RaCr2Bi2 (I4/mmm)

RaCr2Bi2 was built from RaMn2Bi2 (I4/mmm; itself a constructed crystal) by replacing Mn by Cr.

The geometry is from PBEsol (VASP, 500 eV cutoff) under symmetry constraints.

Computing times, on virtual CPUs of a shared Intel Xeon server
Method | k-points | One run
PBEsol (VASP) | 9×9×9 | 3.3 min on 8 CPUs
One run is the wall time to compute the 5-atom cell from scratch, at fixed geometry with those k-points, plus any analysis of its bands, orbitals and charges, which differs between methods.

In a related crystal, the magnetocrystalline anisotropy (positive for an easy axis) still moved with levels on about a quarter more k-points along each axis than its usual fine mesh. The anisotropy is the energy with the spins across an axis, as a mean over such directions, less that with them along it. Here that axis is the crystal's main axis of symmetry. It is the spin-orbit part alone, with no dipolar or shape energy, for a perfectly ordered crystal at 0 K, from the magnetic force theorem on a finer k-mesh than the one listed (in the first method, 14×14×14). In tests on 17 metals, PBEsol gave the measured sign for 16, but came within a factor of two for only 10. Bulk RaCr2Bi2 was computed with parallel spins. At its relaxed geometry under PBEsol, one antiparallel start ends about 95 meV per magnetic atom lower, so the moment, gap and stability given are not the ground state's.

Property | PBEsol
Formation energy (eV/atom) | 0.127
Spin moment per atom (μB) | 1.59
Volume per atom (Å³) | 29.36
Magnetocrystalline anisotropy (positive for an easy axis), in meV/atom | −0.810

It has no band gap in PBEsol, and the states at the Fermi level are mainly Cr d.

In PBEsol it is unstable against its elements.

The crystal is tetragonal (I4/mmm). Its primitive cell in POSCAR format:
RaCr2Bi2
1.0
0 -4.7295 0
-4.7295 0 0
2.3647 -2.3647 -6.5622
Cr Bi Ra
2 2 1
Direct
0.75 0.75 0.5
0.25 0.25 0.5
0.3633 0.6367 0.2735
0.6367 0.3633 0.7265
0 0 0